Relaxed surfaces of V3Ni2Si (Fd-3m)

Miller indices refer to the conventional cell with roughly a = 10.6 Å. A slab's termination, or an adsorbate's site, needn't be the most stable one. Unless it was free, the lattice is the bulk crystal's, which may come from another functional.

A (111) slab (32 Ni, 16 Si and 48 V atoms), relaxed in PBEsol with the first 34 atoms held:
96
Lattice="7.4329 0 0 0 12.8742 0 0 0 26.698" pbc="T T F"
Ni 5.575 1.73 12.064
Ni 4.286 3.963 12.064
Ni 6.864 3.963 12.064
Ni 1.858 8.167 12.064
Ni 0.569 10.4 12.064
Ni 3.147 10.4 12.064
V 1.858 3.66 12.278
V 0.382 6.216 12.278
V 3.334 6.216 12.278
V 5.575 10.097 12.278
V 4.099 12.654 12.278
V 7.051 12.654 12.278
Ni 1.858 1.073 12.529
Ni 5.575 7.51 12.529
Si 0 2.146 13.349
Si 3.716 2.146 13.349
Si 5.575 5.364 13.349
Si 0 8.583 13.349
Si 3.716 8.583 13.349
Si 1.858 11.801 13.349
Ni 5.575 3.219 14.169
Ni 1.858 9.656 14.169
V 5.575 0.631 14.42
V 0.382 4.512 14.42
V 3.334 4.512 14.42
V 1.858 7.069 14.42
V 4.099 10.949 14.42
V 7.051 10.949 14.42
Ni 0.569 0.329 14.634
Ni 3.147 0.329 14.634
Ni 1.858 2.561 14.634
Ni 4.286 6.766 14.634
Ni 6.864 6.766 14.634
Ni 5.575 8.998 14.634
Si 2.061 7.379 7.518
Si 0.165 4.309 7.664
Si 7.145 10.828 7.672
Ni 2.168 5.222 8.017
Ni 5.179 11.893 8.132
Ni 0.644 8.909 8.429
Ni 6.667 2.4 8.453
Ni 5.512 4.666 8.471
Ni 3.183 9.071 8.536
Ni 1.824 11.113 8.487
Ni 4.194 2.568 8.582
V 7.275 6.547 8.841
V 0.136 0.153 8.938
V 2.911 0.368 9.012
V 1.695 2.707 8.95
V 4.301 6.78 8.962
V 5.623 9.194 8.985
V 5.447 0.676 9.848
V 3.414 4.566 9.886
V 3.998 11.033 9.884
V 1.98 6.99 9.973
V 0.831 4.648 10.188
V 6.647 11.097 10.186
Si 5.666 3.262 10.278
Si 1.77 9.666 10.268
V 0.421 1.85 10.73
V 5.647 5.832 10.736
V 7.006 8.281 10.69
V 3.335 1.943 10.787
V 4.104 8.405 10.773
V 1.816 12.266 10.77
V 7.052 2.349 15.911
V 5.532 4.899 15.928
V 0.387 8.76 15.925
V 4.137 2.441 15.968
V 3.289 8.885 16.008
V 1.93 11.334 15.962
Si 1.95 1.029 16.42
Si 5.487 7.5 16.43
V 2.931 6.069 16.512
V 4.548 12.517 16.51
V 5.697 10.176 16.725
V 1.73 3.616 16.849
V 0.281 6.133 16.814
V 7.131 12.6 16.812
V 5.411 1.584 17.748
V 6.627 3.923 17.686
V 1.907 7.971 17.713
V 0.584 10.385 17.736
V 3.852 4.138 17.76
V 3.558 10.619 17.857
Ni 0.478 1.724 18.116
Ni 2.951 1.892 18.245
Ni 5.54 6.052 18.211
Ni 6.899 8.094 18.162
Ni 1.795 12.5 18.227
Ni 4.36 8.257 18.269
Ni 1.462 5.272 18.566
Ni 5.885 11.944 18.681
Si 3.428 6.338 19.026
Si 3.882 12.857 19.034
Si 5.778 9.786 19.18

A (111) slab (16 Ni, 8 Si and 24 V atoms), relaxed in PBEsol with the first 17 atoms held:
48
Lattice="7.4329 0 0 -3.7165 6.4371 0 0 0 25.3947" pbc="T T F"
V 1.858 0.631 11.153
V -0.382 4.512 11.153
V 4.099 4.512 11.153
Si 1.858 3.219 11.599
V -0.382 1.925 12.046
V 4.099 1.925 12.046
V 1.858 5.806 12.046
Ni 1.858 1.73 13.349
Ni 0.569 3.963 13.349
Ni 3.147 3.963 13.349
V -1.858 3.66 13.563
V -3.334 6.216 13.563
V -0.382 6.216 13.563
Ni 5.575 1.073 13.814
Si 0 2.146 14.634
Si 3.716 2.146 14.634
Si 1.858 5.364 14.634
Ni -1.858 3.869 7.276
Ni -3.153 6.112 7.276
Ni -0.563 6.112 7.276
Ni 1.858 3.219 7.707
V -0.569 1.817 7.821
V 4.285 1.817 7.821
V 1.858 6.021 7.821
Si 1.858 1.076 8.486
Si 0.003 4.29 8.486
Si 3.714 4.29 8.486
Ni -1.858 5.364 9.386
V 4.051 0.193 9.724
V 7.099 0.193 9.724
V 5.575 2.833 9.724
Ni 0.597 2.49 9.855
Ni 3.12 2.49 9.855
Ni 1.858 4.675 9.855
Ni 1.858 3.219 15.427
V 1.858 0.69 15.781
V -0.331 4.483 15.781
V 4.048 4.483 15.781
Ni 4.327 0.353 15.929
Ni 6.822 0.353 15.929
Ni 5.575 2.514 15.929
V 0.383 2.367 17.216
V 3.334 2.367 17.216
V 1.858 4.922 17.216
V -1.858 3.89 17.817
V -3.135 6.101 17.817
V -0.582 6.101 17.817
Si 5.575 1.073 17.881

A (100) slab (16 Ni, 8 Si and 24 V atoms), relaxed in PBEsol with the first 19 atoms held:
48
Lattice="7.4329 0 0 0 7.4329 0 0 0 24.5311" pbc="T T F"
Ni 0.569 0 10.279
Ni 3.147 0 10.279
Si 1.858 1.858 10.681
Si 1.858 5.575 10.681
Ni 0.569 3.716 11.084
Ni 3.147 3.716 11.084
V 5.575 3.716 11.455
V 4.099 1.476 11.995
V 7.051 1.476 11.995
V 4.099 5.957 11.995
V 7.051 5.957 11.995
V 1.858 0 12.536
Ni 1.858 2.428 12.907
Ni 1.858 5.005 12.907
Si 0 3.716 13.309
Si 3.716 3.716 13.309
Ni 5.575 2.428 13.712
Ni 5.575 5.005 13.712
V 5.575 0 14.082
Ni 5.575 1.225 7.735
Ni 5.575 6.208 7.735
Si 0.048 0 7.99
Si 3.668 0 7.99
V 5.575 3.716 8.251
Ni 1.858 1.316 8.445
Ni 1.858 6.117 8.445
V 1.858 3.716 8.855
V 4.123 2.26 9.442
V 7.026 2.26 9.442
V 4.123 5.173 9.442
V 7.026 5.173 9.442
V 5.575 0 9.905
V 0.314 1.44 14.515
V 3.403 1.44 14.515
V 0.314 5.993 14.515
V 3.403 5.993 14.515
V 1.858 3.716 15.174
Ni 4.331 3.716 15.588
Ni 6.819 3.716 15.588
V 1.858 0 15.85
Si 5.575 1.841 16.018
Si 5.575 5.592 16.018
Ni 4.311 0 16.449
Ni 6.839 0 16.449
V 0.68 2.068 16.815
V 3.036 2.068 16.815
V 0.68 5.365 16.815
V 3.036 5.365 16.815

A (311) slab (32 Ni, 16 Si and 48 V atoms), relaxed in PBEsol with the first 33 atoms held:
96
Lattice="7.4329 0 0 -3.7165 12.3262 0 0 0 27.1448" pbc="T T F"
Ni 1.858 7.627 11.849
V 0.382 11.551 11.801
V 3.334 11.551 11.801
Si 1.858 2.801 12.034
Si 0 8.964 12.034
Si 3.716 8.964 12.034
Ni -1.858 10.302 12.219
V -0.382 6.378 12.267
V 4.099 6.378 12.267
V 1.858 0.33 12.919
Ni 1.858 9.959 12.948
V -0.382 1.895 13.06
V 4.099 1.895 13.06
Ni 0.569 4.311 13.191
Ni 3.147 4.311 13.191
V 5.575 4.153 13.526
Si 1.858 6.163 13.619
V -1.858 8.174 13.712
Ni 0.569 8.016 14.047
Ni 3.147 8.016 14.047
V -0.382 10.431 14.178
V 4.099 10.431 14.178
Ni 1.858 2.368 14.29
V 1.858 11.996 14.318
Ni 5.575 2.024 15.018
V -0.382 5.949 14.97
V 4.099 5.949 14.97
Si 0 3.362 15.204
Si 3.716 3.362 15.204
Si 1.858 9.525 15.204
V 0.382 0.775 15.437
V 3.334 0.775 15.437
Ni 1.858 4.699 15.389
Si 5.575 5.257 7.685
Ni -0.523 7.048 7.739
Ni 4.239 7.048 7.739
Ni 5.575 1.096 7.919
V 0.479 9.656 7.949
V 3.237 9.656 7.949
V 1.858 7.772 8.086
V -1.858 11.012 8.062
Ni 1.858 0.944 8.61
Si -1.858 8.575 8.659
Si 0.016 2.254 8.781
Si 3.701 2.254 8.781
Ni 5.575 3.437 8.901
V 0.269 5.052 9.146
V 3.448 5.052 9.146
V 0.401 11.941 9.096
V 3.315 11.941 9.096
Ni 1.858 3.221 9.719
V 0.381 7.496 9.902
V 3.336 7.496 9.902
Ni -0.601 9.921 10.07
Ni 4.318 9.921 10.07
V 1.858 9.686 10.217
V 5.575 5.661 10.337
Si -1.858 11.804 10.438
V 5.575 1.237 10.473
Ni 0.564 1.303 10.857
Ni 3.152 1.303 10.857
Ni -1.858 8.003 11.03
V -0.495 3.579 11.078
V 4.212 3.579 11.078
V 1.858 5.296 11.09
V 1.858 7.018 16.141
Ni 5.575 4.312 16.187
V -0.483 8.758 16.151
V 4.199 8.758 16.151
Ni 0.561 11.03 16.39
Ni 3.155 11.03 16.39
Si 5.575 0.533 16.804
V -1.858 11.037 16.825
V -1.858 6.638 16.879
V 1.858 2.623 17.008
Ni -0.609 2.428 17.178
Ni 4.326 2.428 17.178
V 0.391 4.814 17.333
V 3.325 4.814 17.333
Ni 1.858 9.133 17.527
V 0.252 7.4 18.03
V 3.464 7.4 18.03
V 0.397 0.401 18.152
V 3.319 0.401 18.152
Ni -1.858 8.74 18.331
Si -0.004 10.076 18.481
Si 3.721 10.076 18.481
Si 5.575 3.805 18.583
Ni 1.858 11.399 18.638
V 1.858 4.668 19.121
V 5.575 1.331 19.176
V 0.526 2.692 19.242
V 3.19 2.692 19.242
Ni -0.637 5.602 19.267
Ni 4.353 5.602 19.267
Ni -1.858 11.176 19.302

A (331) slab (40 Ni, 20 Si and 60 V atoms), relaxed in PBEsol with the first 41 atoms held:
120
Lattice="7.4329 0 0 3.7165 16.1997 0 0 0 26.7053" pbc="T T F"
V 9.291 15.247 11.367
V 3.334 5.028 11.473
V 7.815 5.028 11.473
Ni 4.286 14.886 11.452
Ni 6.864 14.886 11.452
Ni 1.858 6.917 12.006
V 5.575 12.689 11.969
Ni 5.575 1.54 12.103
Si 5.575 3.837 12.147
Ni 5.575 6.133 12.191
Ni 1.858 0.756 12.288
V 9.291 11.184 12.324
V 3.334 2.646 12.82
V 7.815 2.646 12.82
Ni 3.147 8.987 12.842
Ni 8.002 8.987 12.842
V 5.575 8.626 12.927
V 3.334 13.554 13.282
V 7.815 13.554 13.282
V 4.099 0.088 13.423
V 7.051 0.088 13.423
Si 3.716 6.821 13.353
Si 7.433 6.821 13.353
Si 5.575 14.921 13.353
V 1.858 5.016 13.778
Ni 4.286 4.655 13.863
Ni 6.864 4.655 13.863
V 4.099 10.996 13.885
V 7.051 10.996 13.885
V 5.575 2.458 14.381
Ni 5.575 12.885 14.417
Ni 1.858 7.509 14.515
Si 9.291 9.805 14.558
Ni 9.291 12.102 14.602
V 1.858 0.953 14.736
Ni 5.575 6.725 14.699
V 4.099 8.614 15.232
V 7.051 8.614 15.232
V 9.291 14.594 15.339
Ni 4.286 14.955 15.254
Ni 6.864 14.955 15.254
Ni 1.858 5.483 7.294
Ni 5.575 5.032 7.525
Si 1.858 7.661 7.625
V 5.575 15.405 7.683
Ni 4.274 13.286 8.067
Ni 6.876 13.286 8.067
Si 5.575 2.937 8.297
V 0.414 1.656 8.511
V 3.303 1.656 8.511
V 3.254 4.12 8.595
V 7.895 4.12 8.595
Si 3.72 11.11 8.576
Si 7.429 11.11 8.576
V 9.291 13.142 8.646
V 4.062 6.585 8.667
V 7.088 6.585 8.667
Ni 3.136 8.935 8.957
Ni 8.013 8.935 8.957
V 7.787 15.317 9.107
V 10.795 15.317 9.107
Ni 5.575 0.96 9.439
V 5.575 9.258 9.523
Ni 5.575 11.816 9.663
Ni 1.858 0.244 9.842
V 1.858 6.066 9.755
Si 5.575 14.086 9.751
V 5.575 5.174 9.943
Ni 9.291 10.928 9.873
Ni 4.346 2.976 10.397
Ni 6.803 2.976 10.397
V 1.858 2.91 10.526
V 3.308 12.87 10.523
V 7.841 12.87 10.523
V 4.138 7.563 10.833
V 7.012 7.563 10.833
Si 9.291 8.891 10.883
Si 3.726 0.876 10.952
Si 7.424 0.876 10.952
V 4.089 10.369 11.088
V 7.06 10.369 11.088
V 3.326 3.301 15.662
V 7.823 3.301 15.662
Si 5.575 4.717 15.798
V 3.301 6.063 15.841
V 7.848 6.063 15.841
Si 3.702 12.775 15.761
Si 7.447 12.775 15.761
V 4.109 0.808 16.161
V 7.04 0.808 16.161
V 5.575 10.939 16.193
Ni 3.103 10.64 16.303
Ni 8.046 10.64 16.303
V 9.291 8.467 16.727
Ni 5.575 2.724 16.835
Ni 5.575 13.469 16.891
Si 5.575 15.787 16.942
Ni 1.858 1.837 17.072
V 5.575 6.997 17.086
V 1.858 4.348 17.247
Ni 9.291 12.657 17.266
V 7.823 14.55 17.582
V 10.759 14.55 17.582
Ni 4.313 4.777 17.728
Ni 6.837 4.777 17.728
V 3.291 7.055 17.984
V 7.859 7.055 17.984
V 5.575 0.523 18.057
V 4.141 9.382 18.087
V 7.009 9.382 18.087
V 4.181 11.891 18.145
V 6.968 11.891 18.145
Si 3.727 2.562 18.151
Si 7.423 2.562 18.151
Si 9.291 10.666 18.388
Ni 0.55 0.358 18.63
Ni 3.166 0.358 18.63
V 5.575 14.483 19.022
Ni 5.575 7.834 19.198
Ni 9.291 8.619 19.231

A (210) slab (40 Ni, 20 Si and 60 V atoms), relaxed in PBEsol with the first 44 atoms held:
120
Lattice="10.5118 0 0 -5.2559 11.7525 0 0 0 26.2651" pbc="T T F"
V -1.314 9.298 11
Ni 2.225 1.715 11.166
V 1.314 8.573 11.242
Si 0 1.175 11.346
Si -2.628 7.052 11.346
V 3.942 5.53 11.45
Ni 8.286 0.635 11.526
V 6.57 4.805 11.692
Ni 5.659 7.232 11.886
V -3.401 11.165 11.934
V 0.773 11.165 11.934
Ni 0.403 3.346 11.981
V 1.314 5.772 12.175
Ni 3.031 9.942 12.341
V -1.314 5.047 12.417
Si 2.628 3.526 12.521
Si 5.256 9.402 12.521
V 6.57 2.005 12.625
Ni -3.031 8.862 12.701
V 3.942 1.279 12.867
Ni 4.853 3.706 13.061
V -0.773 7.639 13.109
V 3.401 7.639 13.109
Ni 4.853 11.572 13.156
V 9.198 2.246 13.351
Ni 7.481 6.416 13.516
V 1.314 1.521 13.592
Si 7.884 0 13.696
Si 5.256 5.876 13.696
V -1.314 10.231 13.8
Ni 3.031 5.336 13.877
V 1.314 9.506 14.042
Ni 5.659 0.18 14.237
V 0.773 4.113 14.284
V 7.111 4.113 14.284
Ni 5.659 8.047 14.332
V -3.942 10.473 14.526
Ni 3.031 2.891 14.692
V 3.942 9.748 14.768
Si 5.256 2.351 14.872
Si -2.628 8.227 14.872
V 1.314 6.706 14.976
Ni 7.481 1.81 15.052
V -1.314 5.98 15.218
Ni 5.787 4.816 7.564
Ni 3.109 0.481 7.777
Si 7.82 5.76 7.813
Si 5.328 0.138 7.862
Ni 2.288 11.26 8.021
V 1.683 4.743 8.117
Ni 4.832 2.381 8.249
V 5.897 7.981 8.165
Ni -0.443 6.024 8.333
V 3.663 6.962 8.327
V 8.545 3.317 8.533
V 4.573 9.99 8.491
Ni 2.218 8.849 8.672
Si 2.618 2.385 8.882
Si -0.003 8.216 8.921
V 3.959 4.625 8.962
V -2.002 10.144 8.97
V 9.276 0.72 9.137
Ni -2.248 7.664 9.069
V 1.308 0.077 9.374
Ni 0.379 2.525 9.39
V 6.466 3.634 9.543
Ni 0.438 10.388 9.541
V 5.975 6.388 9.613
V 6.701 1.186 9.714
V 1.831 6.51 9.695
Ni -2.222 5.278 10.011
Si -0.041 4.669 10.088
V 4.086 0.461 10.157
Si 2.624 10.539 10.157
V -3.962 9.071 10.253
Ni 2.156 4.106 10.411
V 4.016 8.297 10.378
V 4.494 2.825 10.786
V 8.654 2.928 10.826
Ni -0.419 6.881 10.8
Ni 4.842 10.749 10.754
V 9.693 0.738 15.413
Ni -0.423 8.383 15.423
V 3.398 0.61 15.513
Ni 4.827 4.525 15.456
V 4.033 6.962 15.84
Ni 2.216 11.165 15.824
V 6.55 6.227 15.966
Si 2.617 4.742 16.065
Si -0.006 10.564 16.077
V 1.201 2.497 16.25
V -1.299 3.154 16.178
Ni -2.218 9.986 16.227
V 1.861 8.776 16.508
V -4.01 11.691 16.502
V 5.979 8.91 16.638
Ni 0.436 4.916 16.701
Ni 5.689 0.951 16.762
V 6.568 3.501 16.8
V 3.971 2.735 17.09
Ni -2.236 7.589 17.155
Si 0.029 7.073 17.293
Si 7.844 1.155 17.402
V -1.93 5.158 17.4
V 4.055 10.717 17.351
Ni 2.253 6.445 17.547
V 4.563 5.201 17.748
Ni -0.434 1.211 17.902
V 3.684 8.334 17.886
Ni -0.406 9.246 17.9
V -1.522 11.708 17.904
V 5.879 7.243 18.039
V 1.641 10.538 18.087
Ni 2.277 4.012 18.211
V 1.997 1.484 18.264
Si 0.046 3.414 18.407
Si -2.654 9.423 18.444
V 5.691 2.501 18.591
Ni 8.283 3.046 18.55
Ni -4.366 10.845 18.62

A (110) slab (24 Ni, 12 Si and 36 V atoms), relaxed in PBEsol with the first 24 atoms held:
72
Lattice="7.4329 0 0 0 10.5118 0 0 0 24.4206" pbc="T T F"
V 5.575 0.773 10.996
Ni 4.286 3.031 10.996
Ni 6.864 3.031 10.996
V 1.858 3.401 10.996
Si 0 5.256 10.996
Si 3.716 5.256 10.996
V 5.575 7.111 10.996
Ni 0.569 7.481 10.996
Ni 3.147 7.481 10.996
V 1.858 9.738 10.996
Ni 5.575 4.853 12.285
Ni 1.858 5.659 12.285
V 0.382 1.314 12.472
V 3.334 1.314 12.472
V 4.099 9.198 12.472
V 7.051 9.198 12.472
Si 5.575 2.628 12.855
Si 1.858 7.884 12.855
V 0.382 3.942 13.237
V 3.334 3.942 13.237
V 4.099 6.57 13.237
V 7.051 6.57 13.237
Ni 5.575 0.403 13.424
Ni 1.858 10.109 13.424
Si 0 0 7.329
Si 3.716 0 7.329
Ni 4.285 2.276 7.304
Ni 6.865 2.276 7.304
Ni 0.568 8.235 7.304
Ni 3.148 8.235 7.304
V 5.575 4.62 7.451
V 1.858 5.892 7.451
V 1.858 1.985 7.851
V 5.575 8.527 7.851
Ni 5.575 0.472 8.535
Ni 1.858 10.039 8.535
V 0.382 4.006 8.725
V 3.335 4.006 8.725
V 4.098 6.506 8.725
V 7.051 6.506 8.725
Si 5.575 2.656 9.117
Si 1.858 7.856 9.117
V 0.414 1.276 9.618
V 3.303 1.276 9.618
V 4.13 9.235 9.618
V 7.019 9.235 9.618
Ni 5.575 4.837 9.788
Ni 1.858 5.674 9.788
Ni 4.343 2.217 14.714
Ni 6.807 2.217 14.714
V 5.575 4.489 14.713
V 1.858 6.023 14.713
Ni 0.626 8.295 14.714
Ni 3.09 8.295 14.714
Si 0 0 14.759
Si 3.716 0 14.759
V 1.858 1.835 14.812
V 5.575 8.677 14.812
V 0.455 3.977 15.995
V 3.261 3.977 15.995
V 4.172 6.534 15.995
V 6.978 6.534 15.995
Ni 5.575 0.48 16.185
Ni 1.858 10.031 16.185
V 0.491 1.552 16.736
V 3.225 1.552 16.736
Si 5.575 2.74 16.712
Si 1.858 7.772 16.712
V 4.208 8.96 16.736
V 6.942 8.96 16.736
Ni 5.575 4.99 17.092
Ni 1.858 5.522 17.092

A (211) slab (40 Ni, 20 Si and 60 V atoms), relaxed in PBEsol with the first 41 atoms held:
120
Lattice="7.4329 0 0 0 18.2069 0 0 0 24.8471" pbc="T T F"
V 5.575 4.105 10.688
V 5.575 17.76 10.688
Ni 1.858 2.215 11.13
Si 1.858 6.069 11.13
Ni 1.858 9.923 11.13
Si 5.575 15.172 11.13
V 5.575 8.033 11.571
V 5.575 12.584 11.571
Ni 5.575 1.75 11.787
Ni 0.569 7.819 11.874
Ni 3.147 7.819 11.874
V 0.382 0.446 11.982
V 3.334 0.446 11.982
V 0.382 14.102 11.982
V 3.334 14.102 11.982
Si 0 3.034 12.203
Si 3.716 3.034 12.203
V 4.099 5.623 12.424
V 7.051 5.623 12.424
V 4.099 10.174 12.424
V 7.051 10.174 12.424
Ni 4.286 16.457 12.532
Ni 6.864 16.457 12.532
Ni 1.858 4.319 12.618
V 1.858 11.691 12.834
V 1.858 16.243 12.834
Si 5.575 0 13.276
Ni 5.575 3.854 13.276
Si 1.858 9.103 13.276
Ni 5.575 14.353 13.276
V 1.858 1.964 13.717
V 1.858 6.515 13.717
Ni 1.858 13.888 13.933
Ni 4.286 1.75 14.02
Ni 6.864 1.75 14.02
V 4.099 8.033 14.128
V 7.051 8.033 14.128
V 4.099 12.584 14.128
V 7.051 12.584 14.128
Si 0 15.172 14.349
Si 3.716 15.172 14.349
Ni 5.575 13.912 7.522
Ni 0.647 1.518 7.695
Ni 3.069 1.518 7.695
V 0.458 7.876 7.844
V 3.258 7.876 7.844
Si 0.066 15.131 7.888
Si 3.651 15.131 7.888
V 5.575 5.986 7.988
V 0.563 12.512 8.06
V 3.153 12.512 8.06
V 5.575 2.182 8.154
V 4.165 4.171 8.22
V 6.985 4.171 8.22
Ni 4.259 10.275 8.164
Ni 6.891 10.275 8.164
Ni 1.858 16.509 8.251
V 1.858 5.713 8.521
V 1.858 10.053 8.567
Ni 5.575 8.299 8.736
V 3.995 17.728 8.7
V 7.154 17.728 8.7
Si 1.858 3.115 8.808
Si 5.575 12.096 8.84
Ni 5.575 15.935 8.905
V 1.858 14.102 9.42
V 1.858 0.422 9.556
Ni 1.858 7.844 9.778
Ni 4.316 13.885 9.76
Ni 6.833 13.885 9.76
V 4.104 1.959 9.867
V 7.045 1.959 9.867
V 4.103 6.497 9.859
V 7.046 6.497 9.859
Si 3.766 9.068 10.038
Si 7.383 9.068 10.038
V 0.38 11.673 10.243
V 3.337 11.673 10.243
V 0.398 16.198 10.294
V 3.318 16.198 10.294
Ni 0.601 4.287 10.383
Ni 3.116 4.287 10.383
Ni 5.575 10.4 10.422
V 5.575 5.921 14.484
V 0.38 17.762 14.495
V 3.336 17.762 14.495
V 0.423 4.079 14.583
V 3.293 4.079 14.583
Ni 0.599 10.373 14.681
Ni 3.118 10.373 14.681
V 5.575 10.08 14.838
Ni 5.575 16.429 14.76
Ni 1.858 16.017 15.343
Si 5.575 3.045 15.437
Ni 1.858 8.229 15.517
Si 1.858 12.208 15.529
V 5.575 0.417 15.814
V 0.29 6.276 15.787
V 3.427 6.276 15.787
V 5.575 14.085 15.8
V 0.405 1.672 16.225
V 3.311 1.672 16.225
Ni 5.575 7.824 16.221
V 4.289 11.78 16.321
V 6.861 11.78 16.321
Ni 0.549 14.017 16.286
Ni 3.167 14.017 16.286
V 1.858 3.591 16.379
Si 0 9.039 16.531
Si 3.716 9.039 16.531
V 3.9 16.734 16.573
V 7.249 16.734 16.573
Ni 1.858 10.348 16.844
Ni 4.264 4.025 16.937
Ni 6.886 4.025 16.937
V 1.858 17.942 16.943
Si 5.575 5.833 17.144
Ni 5.575 10.037 17.418
Ni 5.575 1.938 17.482
Si 1.858 15.457 17.556
